Relaxed point defects in Ta4C2N (R-3m)

Each is one defect in a periodic cell, named by the atoms that it adds and removes. Nearby atoms may have rearranged, and its site needn't be the most stable one. Unless it was free, the lattice is the bulk crystal's, which may come from another functional.

Sn in place of one Ta atom (C18N9SnTa35), relaxed in r2SCAN:
63
Lattice="-1.5682 -0.9054 -10.0357 -7.841 0.9054 10.0357 10.9774 6.3378 -20.0715" pbc="T T T"
Sn 9.417 5.437 -25.92
Ta 6.277 3.624 -23.846
C 4.708 4.526 -22.667
C 7.851 4.533 -22.651
Ta 4.706 2.717 -21.456
Ta 3.153 5.429 -21.433
Ta 6.274 5.433 -21.441
Ta 9.409 5.433 -21.42
N 6.276 3.623 -20.153
N 3.146 3.614 -20.074
Ta 4.77 4.49 -18.717
Ta 7.78 4.492 -18.718
C 4.708 2.718 -17.477
C 3.155 5.426 -17.546
C 6.276 5.434 -17.477
C 9.399 5.426 -17.547
Ta 3.14 3.63 -16.337
Ta 6.278 3.624 -16.289
Ta 4.706 6.337 -16.338
Ta 7.852 6.338 -16.338
Ta 0.002 1.81 -13.802
Ta 3.139 1.812 -13.8
Ta 1.572 4.484 -13.751
Ta 4.704 4.53 -13.808
C 0.022 0.012 -12.605
C -1.567 2.72 -12.631
C 1.576 2.698 -12.609
C 4.708 2.718 -12.631
C 3.136 5.438 -12.609
Ta -1.563 0.921 -11.397
Ta 1.574 0.909 -11.4
Ta 0.001 3.622 -11.405
Ta 3.149 3.627 -11.397
N -3.138 1.823 -10.038
N 0.008 1.823 -10.039
N 3.141 1.813 -10.042
N 1.568 4.516 -10.037
Ta -0.023 -0.013 -8.678
Ta 1.57 2.718 -8.668
Ta 4.706 2.717 -8.668
Ta -1.567 2.791 -8.681
Ta 3.139 5.461 -8.679
C -1.565 0.924 -7.51
C 1.574 0.909 -7.459
C 3.139 3.621 -7.461
C 0.003 3.624 -7.441
Ta -3.127 1.81 -6.301
Ta 0 1.812 -6.302
Ta 3.142 1.814 -6.262
Ta 1.574 4.537 -6.303
Ta -6.272 0.002 -3.766
Ta -1.565 2.714 -3.772
Ta -3.172 0.025 -3.716
Ta 0.041 0.024 -3.708
C -4.717 0.921 -2.573
C -1.563 0.902 -2.574
Ta -3.126 1.819 -1.362
N -6.258 0.001 -0.003
N -3.147 0.005 -0.001
N 0.006 0.003 -0.014
Ta -4.702 0.906 1.367
Ta -1.542 0.893 1.356
C -3.136 1.813 2.575

Sn in place of one C atom (C17N9SnTa36), relaxed in r2SCAN:
63
Lattice="-1.5682 -0.9054 -10.0357 -7.841 0.9054 10.0357 10.9774 6.3378 -20.0715" pbc="T T T"
Ta 9.641 5.566 -26.134
Ta 6.284 3.628 -23.832
C 4.696 4.534 -22.681
C 7.842 4.527 -22.641
Ta 3.146 5.428 -21.434
Ta 6.272 5.444 -21.444
Ta 9.4 5.427 -21.385
N 6.182 3.569 -20.181
Ta 1.843 4.36 -18.831
Ta 7.568 4.369 -18.827
Ta 4.703 4.518 -18.72
C 4.7 2.714 -17.478
C 3.148 5.436 -17.469
C 6.258 5.44 -17.47
Sn 9.415 5.436 -17.479
Ta 3.139 3.619 -16.307
Ta 6.269 3.62 -16.317
Ta 4.705 6.353 -16.31
Ta 7.614 6.466 -16.1
Ta 0.007 1.791 -13.777
Ta 3.125 1.804 -13.81
Ta 1.566 4.532 -13.768
Ta 4.692 4.538 -13.829
C 4.698 2.712 -12.678
C 0.005 0.003 -12.583
C -1.566 2.705 -12.646
C 1.576 2.708 -12.617
C 3.143 5.431 -12.597
Ta 6.263 3.616 -11.461
Ta -1.567 0.916 -11.398
Ta 1.584 0.914 -11.389
Ta 0.01 3.615 -11.408
Ta 3.144 3.607 -11.413
N 4.8 4.475 -10.148
N -1.539 -0.888 -10.037
N 0.005 1.809 -10.04
N 3.13 1.807 -10.045
N 1.573 4.485 -10.043
Ta -3.143 0.321 -8.795
Ta -0.013 -0.007 -8.672
Ta -1.577 2.719 -8.684
Ta 1.566 2.729 -8.667
Ta 4.713 2.721 -8.696
C 1.569 0.906 -7.467
C -1.56 0.914 -7.433
C -0.001 3.604 -7.434
C 3.137 3.607 -7.431
Ta -3.137 1.814 -6.271
Ta 0.013 1.803 -6.274
Ta 3.124 1.804 -6.269
Ta 1.566 4.267 -6.065
Ta -1.564 2.7 -3.793
Ta -6.286 0.016 -3.741
Ta -3.133 -0.004 -3.732
Ta 0.006 0.004 -3.717
C -4.708 0.916 -2.582
C -1.566 0.912 -2.562
Ta -3.146 1.824 -1.377
N -1.565 2.825 -0.112
N -6.272 0.005 -0.004
N -3.171 0.025 -0.007
Ta -4.695 0.897 1.369
C -3.149 1.819 2.605

Sn in place of one N atom (C18N8SnTa36), relaxed in r2SCAN:
63
Lattice="-1.5682 -0.9054 -10.0357 -7.841 0.9054 10.0357 10.9774 6.3378 -20.0715" pbc="T T T"
Ta 9.413 5.434 -26.334
Ta 6.268 3.619 -23.914
C 4.769 4.486 -22.772
C 7.777 4.49 -22.775
Ta 3.301 5.333 -21.567
Ta 9.245 5.337 -21.569
Ta 4.707 2.717 -21.455
Ta 6.275 5.43 -21.461
N 6.275 3.623 -20.09
Ta 4.698 4.527 -18.701
Ta 7.841 4.527 -18.702
C 4.704 2.716 -17.483
C 3.141 5.429 -17.465
C 6.271 5.432 -17.485
C 9.407 5.431 -17.474
Ta 3.163 3.615 -16.27
Ta 6.273 3.622 -16.328
Ta 4.721 6.32 -16.271
Ta 7.828 6.323 -16.281
Ta 0.019 1.815 -13.827
Ta 3.136 1.811 -13.78
Ta 1.575 4.504 -13.836
Ta 4.697 4.501 -13.837
C -1.571 2.792 -12.736
C 0.003 0.002 -12.633
C 1.569 2.718 -12.622
C 4.706 2.717 -12.624
C 3.137 5.426 -12.643
Ta -1.572 1.097 -11.532
Ta 1.568 0.906 -11.406
Ta -0.001 3.625 -11.425
Ta 3.139 3.627 -11.406
N 3.134 1.81 -10.017
N 0.028 1.861 -10.033
N 1.54 4.477 -10.038
N 4.733 4.478 -10.036
Ta -1.571 2.711 -8.665
Ta 4.703 2.715 -8.652
Ta 1.57 2.713 -8.647
Ta 0.164 0.095 -8.538
Ta 3.14 5.241 -8.54
C -1.569 0.911 -7.429
C -0.001 3.62 -7.45
C 1.632 0.942 -7.332
C 3.14 3.546 -7.336
Ta -3.129 1.837 -6.234
Ta -0.007 1.834 -6.235
Ta 3.141 1.814 -6.194
Ta 1.549 4.523 -6.245
Ta -6.26 0.014 -3.791
Ta -3.153 0.018 -3.801
Ta -0.004 -0.002 -3.773
Ta -1.595 2.723 -3.802
C -4.703 0.906 -2.586
C -1.573 0.909 -2.607
Ta -3.13 1.811 -1.37
N -6.215 0 0.002
N -3.194 0 -0.002
Sn 0 0 0
N -1.596 2.765 0
Ta -4.707 0.908 1.389
Ta -1.732 1.004 1.496
C -3.201 1.852 2.7
